Relaxed crystal structures

NH4Br (P4/nmm), relaxed in r2SCAN+D4:
{"group": "P4/nmm", "origin": 2, "cell": {"a": 5.694, "c": 4.054}, "sites": [["N", "2a", 0.75, 0.25, 0], ["H", "8i", 0.25, 0.6019, 0.1466], ["Br", "2c", 0.25, 0.25, 0.4683]]}

(NO)(BrF4) (I4cm), relaxed in r2SCAN+D4:
{"group": "I4cm", "cell": {"a": 6.129, "c": 10.858}, "sites": [["N", "4a", 0, 0, 0.179], ["O", "4a", 0, 0, 0.278], ["Br", "4b", 0.5, 0, 0.0025], ["F", "8c", 0.162, 0.662, 0.1298], ["F", "8c", 0.1512, 0.6512, 0.8811]]}

(NO)(BrF6) (R3), relaxed in r2SCAN+D4:
{"group": "R3", "cell": {"a": 5.482, "c": 15.141}, "sites": [["Br", "3a", 0, 0, 0], ["N", "3a", 0, 0, 0.4426], ["O", "3a", 0, 0, 0.5136], ["F", "9b", 0.3151, 0.2526, 0.0724], ["F", "9b", 0.7014, 0.7681, 0.9294]]}

(NO)(BrF6) (P1), relaxed in r2SCAN+D4:
{"group": "P1", "cell": {"a": 5.865, "b": 4.887, "c": 4.683, "alpha": 95.29, "beta": 97.6, "gamma": 98.04}, "sites": [["Br", "1a", 0, 0, 0], ["N", "1a", 0.43, 0.5432, 0.6538], ["O", "1a", 0.5005, 0.4435, 0.4719], ["F", "1a", 0.3246, 0.291, 0.8597], ["F", "1a", 0.9809, 0.2838, 0.2672], ["F", "1a", 0.215, 0.8843, 0.2578], ["F", "1a", 0.796, 0.8108, 0.1707], ["F", "1a", -0.0203, 0.6772, 0.7649], ["F", "1a", 0.7488, 0.081, 0.7722]]}

(NO)(BrF6) (P1), relaxed in r2SCAN+D4:
{"group": "P1", "cell": {"a": 7.167, "b": 7.25, "c": 5.47, "alpha": 41.07, "beta": 46.37, "gamma": 53.22}, "sites": [["Br", "1a", 0, 0, 0], ["N", "1a", 0.3675, 0.4451, 0.6254], ["O", "1a", 0.5758, 0.4518, 0.4604], ["F", "1a", 0.3399, 0.1262, 0.8251], ["F", "1a", 0.7486, 0.3124, -0.0534], ["F", "1a", -0.1317, 0.8387, 0.5408], ["F", "1a", 0.768, 0.8622, 0.178], ["F", "1a", 0.2129, 0.6623, 1.0839], ["F", "1a", 1.0964, 0.1329, 0.488]]}

(NO2)BrF6 (R-3), relaxed in r2SCAN+D4:
{"group": "R-3", "cell": {"a": 7.078, "c": 9.217}, "sites": [["Br", "3a", 0, 0, 0], ["N", "3b", 0, 0, 0.5], ["O", "6c", 0, 0, 0.379], ["F", "18f", 0.1822, 0.2394, 0.1178]]}

(NO2)BrF6 (P2/m), relaxed in r2SCAN+D4:
{"group": "P2/m", "cell": {"a": 4.828, "b": 5.52, "c": 4.884, "beta": 90.15}, "sites": [["N", "1a", 0, 0, 0], ["Br", "1h", 0.5, 0.5, 0.5], ["O", "2m", 0.1726, 0, 0.1522], ["F", "2n", 0.2496, 0.5, 0.2081], ["F", "4o", 0.2929, 0.2548, 0.6722]]}

(NO2)BrF6 (P1), relaxed in r2SCAN+D4:
{"group": "P1", "cell": {"a": 4.714, "b": 6.207, "c": 4.799, "alpha": 89.66, "beta": 90.68, "gamma": 89.91}, "sites": [["Br", "1a", 0, 0, 0], ["F", "1a", 0.2038, 0.8139, 0.8285], ["F", "1a", 0.8279, 0.7676, 0.1468], ["F", "1a", 0.2093, 0.1985, 0.8215], ["F", "1a", 0.2711, 0.9832, 0.2661], ["F", "1a", 0.7696, 0.9841, 0.6989], ["F", "1a", 0.7332, 0.3171, 0.2446], ["N", "1a", 0.5462, 0.4565, 0.4493], ["O", "1a", 0.6733, 0.4895, 0.6536], ["O", "1a", 0.327, 0.4924, 0.3457]]}

(NO2)BrF6 (R-3), relaxed in PBE+D3:
{"group": "R-3", "cell": {"a": 7.306, "c": 9.516}, "sites": [["Br", "3a", 0, 0, 0], ["N", "3b", 0, 0, 0.5], ["O", "6c", 0, 0, 0.3818], ["F", "18f", 0.1712, 0.2366, 0.1156]]}

(NO2)BrF6 (Cm), relaxed in PBE+D3:
{"group": "Cm", "cell": {"a": 7.016, "b": 7.247, "c": 6.293, "beta": 91.79}, "sites": [["N", "2a", 0, 0, 0], ["Br", "2a", 0.4446, 0, 0.4481], ["O", "4b", 0.4541, 0.3475, 0.9674], ["F", "2a", 0.2027, 0, 0.1412], ["F", "2a", 0.2837, 0, 0.6715], ["F", "2a", 0.6298, 0, 0.642], ["F", "2a", 0.6318, 0, 0.2521], ["F", "4b", 0.4587, 0.2516, 0.4629]]}

(NO2)BrF4 (C2/m), relaxed in r2SCAN+D4:
{"group": "C2/m", "cell": {"a": 6.367, "b": 6.319, "c": 5.743, "beta": 97.75}, "sites": [["N", "2a", 0, 0, 0], ["Br", "2d", 0, 0.5, 0.5], ["O", "4i", 0.1737, 0, 0.9897], ["F", "8j", 0.0687, 0.288, 0.286]]}

(NO2)BrF6 (C2/m), relaxed in r2SCAN+D4:
{"group": "C2/m", "cell": {"a": 9.036, "b": 5.828, "c": 5.037, "beta": 90.25}, "sites": [["Br", "2a", 0, 0, 0], ["N", "2d", 0, 0.5, 0.5], ["O", "4i", 0.1081, 0.5, 0.6079], ["F", "8j", 0.1148, 0.2313, 0.1616], ["F", "4i", 0.8761, 0, 0.2963]]}
